Relaxed structures from a DFT study of antisite disorder in Al3Ti (I4/mmm); D022 structure, long-range order parameter 0.00, where 1 is ordered and 0 random

They can include metastable forms, forms that only their symmetry keeps from distorting, and reference structures, such as a clean host or a free molecule. Many lattices were held, and may come from another functional. Learned potentials proposed many of the starting structures, and made any amorphous part.

A periodic cell (144 Al and 48 Ti atoms), relaxed in PBEsol with the lattice free:
192
Lattice="-8.0677 8.0162 -7.9887 3.989 11.9867 7.9938 12.0355 3.9575 -7.9734" pbc="T T T"
Al 4.006 13.976 -13.986
Ti 2.067 12.067 -13.929
Al 1.986 10.006 -12.006
Al 8.023 7.946 -11.935
Al 5.962 9.959 -11.906
Al 3.979 12.014 -11.932
Al 5.997 14.018 -11.923
Al 3.982 15.898 -11.942
Al 5.977 17.954 -11.945
Al -0.072 10.04 -9.982
Al 7.957 9.979 -9.99
Al 5.994 7.932 -9.943
Al 2.009 8.003 -9.895
Al 3.961 10.037 -9.946
Al 1.918 11.985 -9.909
Al 5.982 12.037 -9.925
Ti 8.036 13.929 -9.901
Al 3.948 14.002 -9.906
Al 6.02 15.978 -9.884
Ti -2.099 10.095 -8.082
Ti 6.101 5.937 -7.987
Al 10.077 5.909 -7.993
Al 8.01 7.966 -7.972
Ti -0.06 8.087 -8.023
Al 10.042 9.991 -8.007
Al 8.068 11.946 -7.951
Ti -0.074 12.013 -7.971
Ti 1.95 14.019 -8.004
Al 3.928 16.049 -7.964
Al 7.937 19.99 -7.99
Ti -4.082 8.025 -7.937
Al 4.08 7.966 -7.909
Al 1.966 10.007 -7.924
Al 5.989 10.03 -7.93
Al 3.934 12.011 -7.93
Al 6.063 14.017 -7.939
Ti 8.06 15.998 -7.907
Al 5.978 17.985 -7.919
Al 5.966 21.976 -7.908
Ti 6.031 3.908 -5.977
Al 4.038 5.901 -5.97
Al 8.01 5.92 -6.032
Al -4.102 6.043 -5.959
Ti -0.037 6.021 -5.982
Al 10.048 7.938 -6.045
Al -6.068 7.978 -6.018
Ti -2.076 7.981 -5.993
Al 2.001 7.997 -6.014
Al 6.015 7.972 -5.996
Al 12.049 9.945 -5.964
Al -4.016 10.043 -6.005
Al -0.156 10.02 -6.036
Ti 3.981 10.044 -5.973
Al 8.081 9.975 -5.979
Al -6.025 12.03 -6.002
Al -2.107 12.035 -6
Al 1.911 11.981 -6.037
Al 5.977 12.025 -5.954
Al 3.986 14.031 -6.029
Al 8.084 13.955 -5.988
Al -0.03 14.052 -6.016
Ti 2.034 16.006 -6.025
Al 5.993 16.042 -5.975
Al -0.079 17.923 -5.977
Ti 3.996 21.848 -5.957
Ti 10.057 11.872 -5.907
Al 10.025 15.967 -5.94
Ti 3.966 17.999 -5.872
Al 7.987 18.03 -5.916
Al 5.979 19.919 -5.897
Al 1.959 19.997 -5.944
Al 9.95 20.012 -5.9
Al 7.974 21.92 -5.912
Al 8.019 3.91 -4.091
Al 3.981 3.969 -4.053
Ti 6.043 5.939 -4.073
Ti 4.071 8.018 -4.077
Ti -2.098 14.05 -4.063
Ti 5.974 1.988 -3.983
Al -0.017 4.058 -4.008
Al 1.984 6.046 -4.01
Al 9.964 5.956 -3.993
Al -2.072 6.069 -3.995
Ti -4.185 8.043 -3.991
Al -0.032 7.976 -4
Al 7.997 7.962 -4.011
Ti 10.093 9.812 -3.998
Al 1.99 9.937 -4.004
Al -2.113 9.963 -3.957
Al 5.97 10.032 -4.024
Ti 12.082 11.929 -4.005
Al -0.078 12.026 -4.011
Al 3.914 12.009 -3.998
Ti 8.029 11.999 -4.039
Al 10.009 13.927 -3.982
Al 1.955 14.029 -3.992
Al 5.998 13.999 -3.968
Al -0.057 15.984 -4.036
Al 4.009 15.98 -3.97
Ti -2.142 17.91 -3.991
Al 1.994 17.997 -3.954
Al -0.09 19.932 -3.977
Ti -4.123 12.022 -3.932
Al 7.998 15.958 -3.89
Al 11.977 15.961 -3.945
Al 5.98 17.971 -3.866
Al 9.97 17.988 -3.924
Ti 4.033 20.029 -3.882
Ti 7.947 19.994 -3.855
Al 4.03 6.08 -2.101
Al -2.076 7.977 -2.053
Al 6.057 7.968 -2.088
Ti 8.023 10.046 -2.069
Ti 10.02 11.895 -2.109
Al -2.044 11.957 -2.053
Al -2.104 15.969 -2.06
Al 0.037 1.95 -2.016
Al 3.994 1.977 -2.008
Al -1.993 4.035 -1.996
Al 6.039 4.017 -2.035
Al 1.978 4.05 -2.03
Al 7.991 5.949 -2.004
Ti -0.038 5.996 -2.003
Ti 1.979 7.991 -1.964
Al 9.934 7.979 -1.971
Al 3.93 9.902 -2.02
Ti 0.005 9.981 -2.017
Al 12.025 9.965 -1.994
Al 14.015 11.939 -1.979
Al 1.917 12.002 -1.975
Al 5.987 11.999 -2.033
Al -3.984 13.942 -1.991
Ti 7.96 13.945 -1.968
Al 11.919 13.901 -1.959
Al -0.151 13.96 -2.04
Ti 3.965 13.98 -2.029
Al 14.022 15.904 -1.966
Al 1.957 15.967 -1.955
Ti -0.075 17.902 -2.014
Al -2.04 19.898 -1.968
Al 1.873 19.97 -1.985
Ti 5.944 15.933 -1.9
Al 9.99 15.945 -1.903
Ti 8.019 17.939 -1.933
Al 12.039 17.94 -1.94
Al 3.97 18.018 -1.899
Al 4.024 4.048 -0.084
Al 6.045 9.913 -0.069
Al 4.006 11.964 -0.074
Ti -2.052 17.857 -0.053
Al 2.041 2.01 -0.036
Al -0.004 4.023 -0.027
Al 1.984 5.997 -0.045
Al 6.022 6.011 -0.005
Al -0.019 8.004 -0.022
Al 3.933 7.973 -0.012
Ti 8.015 7.975 -0.035
Al -2 9.981 0.034
Ti 2.002 10.039 -0.006
Al 9.975 9.985 0.05
Ti 7.993 11.894 -0.029
Al 11.93 11.912 0.032
Ti -0.091 12.084 0.014
Al 1.982 13.937 -0.017
Al 6 13.949 -0.012
Al -2.072 14.011 0.027
Al -0.044 15.996 0.034
Al 3.956 15.997 0.039
Al 7.993 15.956 0.023
Al 5.946 17.936 0.039
Al -4.04 19.901 -0.016
Ti 10 13.925 0.066
Al 12.032 15.896 0.093
Ti 1.842 18.062 0.051
Al 4.008 6.019 1.992
Al 1.977 8.034 1.976
Al 6.024 7.99 1.963
Al -0.057 9.979 1.954
Al 3.991 9.976 1.978
Al 6.012 11.918 1.984
Al 1.945 11.961 1.975
Al 7.979 13.945 1.951
Al -0.043 13.988 2.034
Al 3.99 13.961 1.993
Ti 5.907 15.936 2.013
Al 1.966 16.042 2.002
Al 3.997 8.007 4
Al 1.929 10.008 4.028
Al 4.007 11.938 4.005
Al 2.002 13.97 4.008
Al 5.982 13.99 3.994
Ti 3.953 10.002 5.979

A periodic cell (144 Al and 48 Ti atoms), relaxed in PBEsol with the lattice free:
192
Lattice="14.0195 -2.0845 -4.0087 -2.007 6.0265 -11.9337 5.9328 14.0809 3.9999" pbc="T T T"
Al 9.964 3.911 -13.931
Al 12.028 5.882 -13.916
Al 7.906 6.043 -13.863
Al 10 8.014 -13.848
Ti 8.034 4.006 -11.974
Ti 2.015 5.898 -12.026
Al 11.988 7.914 -11.95
Al 3.977 8.039 -12.004
Al 13.982 9.943 -11.976
Al 13.966 13.993 -11.966
Al 12.054 3.888 -11.946
Al 9.967 5.947 -11.901
Ti 5.988 6.042 -11.858
Al 7.911 8.045 -11.866
Al 9.926 10.01 -11.929
Al 5.907 10.069 -11.92
Al 11.942 11.988 -11.937
Al 7.959 12.056 -11.92
Ti 15.992 16.007 -11.909
Al 6.045 3.951 -10.006
Al 0.071 5.967 -10.023
Al 3.946 6.012 -9.993
Al 13.965 7.943 -9.952
Ti 2.06 7.988 -9.961
Al 11.924 9.999 -9.999
Al 14.024 11.974 -9.99
Al 1.901 12.053 -9.987
Al 15.974 14.018 -9.988
Ti 3.882 14.109 -10.039
Al 7.986 14.088 -9.986
Ti 13.913 15.983 -9.986
Al 11.966 1.938 -9.897
Al 9.958 3.949 -9.885
Al 12.034 5.895 -9.916
Ti 7.966 5.986 -9.912
Al 9.981 7.949 -9.917
Ti 5.929 8.043 -9.931
Al 3.999 10.01 -9.926
Al 7.96 10.073 -9.898
Ti 9.954 12.033 -9.948
Al 5.966 12.198 -9.927
Al 11.972 13.977 -9.946
Al 9.955 16.079 -9.935
Al 11.975 18.057 -9.854
Ti -0.012 9.939 -9.824
Ti 13.945 9.976 -8.122
Ti 16.079 11.9 -8.07
Al 5.901 18.083 -8.079
Al 8.017 3.932 -7.979
Al 3.974 4.053 -7.991
Al 5.965 6.005 -8.029
Al 0.04 7.931 -7.95
Al 3.951 7.999 -7.952
Al 8.03 8.035 -7.967
Al 1.997 10.015 -7.981
Al 6.001 10.041 -7.991
Al 11.983 11.957 -7.964
Al 3.967 12.116 -8.019
Ti 7.916 12.134 -7.996
Al 9.962 13.996 -7.998
Al 14.051 13.956 -7.973
Al 17.913 14.036 -7.957
Al 1.96 14.06 -8.018
Ti 5.898 14.14 -7.97
Al 7.954 15.991 -7.982
Al 12.019 16.026 -7.959
Al 3.935 16.105 -8.039
Al 9.973 18.06 -7.961
Ti 10.005 1.895 -7.885
Ti 13.945 1.892 -7.939
Ti 12.012 3.914 -7.887
Al 0.028 4.004 -7.948
Al 13.98 5.943 -7.925
Al 1.978 6.034 -7.915
Al 10.009 5.985 -7.917
Al 11.953 7.991 -7.913
Ti 10.098 10.018 -7.945
Al 15.896 16.043 -7.946
Al 4.018 2.002 -6.051
Al 13.987 8.007 -6.064
Al 15.976 9.956 -6.091
Al 14.043 11.92 -6.05
Al 5.96 12.073 -6.089
Al 7.967 1.998 -5.96
Ti 2.005 3.982 -6.014
Al 5.984 4.05 -5.997
Al 3.956 6.014 -5.988
Al 15.96 5.992 -6.026
Al 5.98 8.043 -5.987
Al 3.969 10.052 -6.004
Al 7.996 10.06 -6.034
Al 9.955 11.981 -5.986
Al 17.941 12.037 -5.989
Al 1.984 12.073 -6.012
Al 7.952 14.038 -5.974
Al 11.954 14.003 -6.001
Ti 15.993 13.97 -5.95
Al 3.975 14.101 -6.006
Al 9.937 16.022 -5.986
Al 13.984 15.996 -5.968
Al 5.968 16.083 -5.999
Al 7.919 18.046 -5.993
Al 3.955 18.109 -5.968
Al 10.052 -0.017 -5.863
Al 13.967 -0.033 -5.925
Ti 14.044 3.912 -5.934
Al 9.99 3.972 -5.945
Ti -0.018 5.94 -5.891
Ti 11.988 5.991 -5.919
Al 8.012 6.065 -5.925
Al 1.911 8.017 -5.858
Ti 9.984 8.053 -5.929
Ti 12.028 9.928 -5.919
Ti 12.018 2.018 -5.821
Ti 1.993 10.15 -4.068
Al 1.952 2.022 -4.027
Al 6.011 2.033 -3.958
Al 3.972 4.044 -4.005
Ti 7.889 4.071 -4
Al 1.934 5.928 -3.974
Al 13.948 5.937 -3.958
Al 10.001 5.976 -3.989
Ti 5.923 6.086 -4.042
Ti 12.002 7.947 -3.988
Al 15.989 7.952 -3.962
Al 7.966 8.064 -3.958
Al 14.029 9.912 -3.956
Al 17.939 9.981 -4.036
Ti 9.939 10.111 -3.973
Al 4.033 12.041 -3.985
Al 12.027 11.999 -4.011
Al 16.015 11.979 -3.987
Ti 7.821 12.066 -4.032
Ti 9.983 13.959 -4.005
Al 14.05 13.986 -3.971
Al 11.899 16.036 -4.042
Al 8.016 -0.032 -3.901
Al 11.944 -0.033 -3.889
Al 14.015 1.943 -3.85
Al 9.947 2.076 -3.943
Al 15.973 3.896 -3.908
Al 12.031 3.988 -3.92
Al 3.936 8.05 -3.947
Al 5.985 9.988 -3.914
Al 5.961 14.118 -3.923
Ti 17.906 14.085 -3.927
Al 7.977 16.053 -3.941
Ti 5.938 4.168 -2.053
Al 12.025 9.954 -2.061
Al 6.07 0.002 -1.976
Al 4.002 1.998 -1.975
Ti 7.984 2.085 -1.981
Al 9.901 4.059 -1.993
Ti 11.937 5.934 -1.965
Al 15.959 5.95 -2.031
Al 7.914 6.044 -2.03
Ti 13.976 7.88 -2.005
Al 10.073 8.079 -2.004
Al 3.916 9.991 -2.014
Al 7.978 10.045 -1.973
Al 14.026 12.015 -1.98
Al 17.917 11.97 -1.96
Al 9.929 12.06 -2.021
Al 7.936 14.082 -2.007
Al 11.953 14.064 -2.01
Ti 5.872 16.124 -1.978
Al 1.955 3.992 -1.931
Ti 14.01 3.955 -1.928
Ti 3.87 6.067 -1.94
Ti 5.936 7.966 -1.908
Ti 15.998 9.988 -1.943
Al 5.965 12.056 -1.933
Al 14.003 9.931 -0.059
Al 5.915 10.012 -0.052
Ti 10.104 10.136 -0.058
Al 2.04 1.961 0.05
Al 3.974 4 0.035
Al 5.941 6.051 0.013
Ti 3.915 8.014 -0.028
Al 11.962 7.992 -0.038
Al 8.038 8.104 -0.029
Al 7.982 12.002 0.036
Al 12 12.074 -0.024
Al 5.878 14.146 0.036
Al 9.926 14.097 0.025
Ti 15.902 12.015 0.114
Al 7.971 10.026 1.914
Ti 5.878 12.019 1.866
Al 3.947 10.071 1.966
Al 9.974 12.053 1.958
Al 7.9 14.05 1.984
Al 5.929 14.035 3.965

A periodic cell (144 Al and 48 Ti atoms), relaxed in PBEsol with the lattice free:
192
Lattice="-2.0503 -14.0178 -4.0105 14.0473 -1.9609 -4.0035 5.9886 -5.9572 11.9438" pbc="T T T"
Ti 7.985 -14.053 -6.045
Al 10.042 -16.019 -5.926
Al 12.025 -13.975 -5.937
Ti 10.019 -12.056 -5.908
Al 11.982 -9.992 -5.924
Al 5.999 -14.019 -4.056
Ti 7.936 -11.955 -4.088
Al 7.953 -15.995 -4.014
Al 1.957 -13.999 -4.004
Al 9.97 -14.005 -3.991
Al 3.987 -11.955 -4.027
Ti 5.948 -9.961 -3.983
Al 9.972 -10.011 -3.969
Al 7.984 -7.973 -4.005
Al 12.055 -7.991 -3.961
Al 9.986 -5.918 -4.028
Al 12.075 -4.003 -4.039
Al 14.015 -2.001 -3.988
Ti 12.088 -15.977 -3.936
Al 11.999 -11.932 -3.942
Ti 11.998 -17.967 -2.067
Ti 5.914 -15.976 -2.072
Al 3.995 -13.963 -2.058
Al 7.913 -13.958 -2.098
Al 5.98 -11.966 -2.093
Al 7.986 -10.026 -2.06
Al 3.992 -6.019 -2.069
Al 6.024 -3.955 -2.109
Al 14.029 -15.946 -1.963
Al -0.088 -14.053 -2.023
Al 12.007 -13.965 -1.999
Al 1.966 -12 -2
Ti 9.917 -12.035 -2.018
Al 14.042 -11.981 -2.022
Al 3.967 -9.962 -2.016
Al 12.031 -9.949 -1.966
Al 1.978 -8.026 -1.977
Al 6.015 -7.958 -2.035
Al 10.001 -7.908 -1.993
Ti 8 -5.891 -2.045
Ti 11.927 -5.941 -2.033
Ti 14.047 -4.026 -1.964
Ti 7.962 -1.977 -2.019
Ti 9.929 -15.88 -1.948
Al -0.03 -9.984 -1.948
Ti 14.015 -7.913 -1.946
Al 9.986 -3.951 -1.908
Al 10.007 -17.94 -0.081
Al 14.008 -17.938 -0.065
Al 3.977 -15.965 -0.07
Al 7.915 -15.988 -0.084
Al 5.964 -13.989 -0.09
Al 11.995 -12.002 -0.117
Al 6.003 -9.987 -0.074
Al 10.011 -9.997 -0.081
Ti 0.033 -4.107 -0.081
Al 3.999 -3.971 -0.072
Al 1.965 -2.05 -0.069
Al 12.039 -15.951 -0.043
Al 2.002 -13.996 -0.033
Al 9.957 -13.948 -0.025
Ti 14.073 -13.844 0.023
Al -0.016 -12.049 -0.006
Al 4.044 -11.958 -0.034
Al 7.945 -11.97 -0.036
Al 1.999 -9.987 0.021
Ti 14.051 -10.044 -0.03
Al 4.03 -7.971 -0.013
Al 16.016 -7.99 -0.035
Al 7.988 -7.919 -0.05
Ti 11.977 -7.937 0.037
Al 1.968 -5.99 -0.018
Ti 9.997 -5.967 0.039
Al 13.956 -5.966 -0.026
Al 6.033 -5.934 -0.026
Al 7.964 -3.988 0.029
Al 16.034 -3.954 0.006
Al 6.002 -2.024 0.021
Ti 0.037 -8.007 0.073
Ti 12.068 -4.008 0.071
Ti 12.011 -18.072 1.912
Al 7.972 -17.99 1.896
Al 10.027 -16.026 1.946
Ti 14.093 -15.979 1.859
Al 12.03 -14.008 1.936
Al 16.068 -13.998 1.925
Al 12.002 -9.986 1.891
Al 9.97 -8 1.908
Al 14.018 -8.014 1.883
Al 10.007 -3.908 1.902
Al 14.024 -19.91 2.001
Al 16.008 -17.861 1.977
Al 2.001 -15.967 1.955
Al 5.974 -15.982 1.974
Al 4.029 -13.99 1.959
Al 7.932 -13.989 1.962
Al 2.018 -11.973 1.992
Al 6.007 -11.96 2.026
Al 13.998 -11.96 1.985
Al 10.001 -11.923 1.976
Al 4.069 -9.968 1.987
Al 7.989 -9.981 1.998
Al 16.088 -9.973 1.982
Al 1.994 -7.983 2.009
Al 6.046 -7.999 1.963
Al 4 -6.022 1.982
Al 7.978 -5.932 1.957
Al 12.055 -5.95 1.962
Al 16.003 -5.932 1.973
Al 1.954 -4.018 1.984
Al 3.991 -1.982 1.982
Ti 5.851 -4.01 2.068
Ti 13.995 -14.028 3.831
Ti 9.937 -13.929 3.818
Al 11.984 -19.95 3.905
Al 9.971 -18.053 3.868
Ti 8.029 -16.015 3.888
Ti 11.909 -15.981 3.949
Ti 2.025 -13.997 3.862
Al 10.005 -9.934 3.944
Al 12.035 -7.973 3.904
Al 16.007 -7.955 3.942
Al 9.941 -5.925 3.927
Al 14.04 -5.941 3.925
Al 7.974 -3.921 3.908
Al 15.969 -19.942 3.973
Al 5.972 -17.907 4.006
Al 17.955 -17.902 3.975
Ti 13.989 -17.846 4.013
Al 3.955 -15.954 4.018
Al 16.003 -15.989 3.986
Al 6.011 -14.024 3.985
Ti 17.913 -14.008 3.995
Al 4.031 -11.98 4.027
Al 7.981 -11.966 4.035
Al 12.038 -11.998 3.994
Al 15.993 -11.979 3.964
Al 14.019 -9.96 3.992
Ti 6.016 -9.919 3.994
Al 4.044 -7.994 4.014
Al 7.987 -7.93 3.963
Al 5.985 -5.957 3.999
Al 18.008 -5.966 3.979
Al 3.969 -3.937 4.016
Al 2.045 -9.971 4.081
Ti 11.987 -6.004 5.775
Al 9.92 -19.964 5.878
Ti 11.931 -18.022 5.933
Al 5.96 -15.998 5.944
Al 13.917 -15.968 5.932
Al 9.95 -15.909 5.873
Al 12.05 -13.947 5.879
Al 15.927 -13.947 5.944
Al 10.025 -12.014 5.92
Al 17.932 -11.965 5.923
Ti 11.937 -9.902 5.875
Ti 16.012 -9.887 5.907
Ti 14.051 -7.906 5.94
Ti 17.995 -7.946 5.91
Al 3.876 -18.012 5.979
Ti 8.007 -17.959 6.001
Ti 7.887 -14.036 5.972
Ti 4.013 -13.95 5.962
Al 5.977 -11.99 5.968
Ti 14.031 -11.843 6.023
Al 8.02 -9.897 5.965
Al 9.984 -7.875 5.958
Al 3.985 -5.946 5.985
Al 7.95 -5.906 5.972
Al 5.993 -3.893 5.984
Ti 4.091 -10.058 6.081
Al 5.981 -7.966 6.055
Al 5.928 -17.99 7.922
Al 7.937 -15.976 7.934
Al 5.906 -13.971 7.938
Al 9.976 -13.984 7.875
Al 8.007 -12 7.935
Ti 12.002 -12.037 7.902
Al 10.044 -9.926 7.944
Al 13.931 -9.897 7.884
Al 4.008 -7.915 7.949
Al 11.964 -7.826 7.861
Ti 6.028 -5.833 7.914
Ti 9.913 -5.821 7.883
Al 16.018 -7.985 7.959
Al 8.055 -7.897 7.991
Al 5.971 -10.07 8.05
Al 5.985 -12.03 9.936
Ti 8.049 -9.974 9.879
Al 6.009 -7.956 9.892
Al 8.046 -5.908 9.919
Ti 10.066 -7.854 9.958
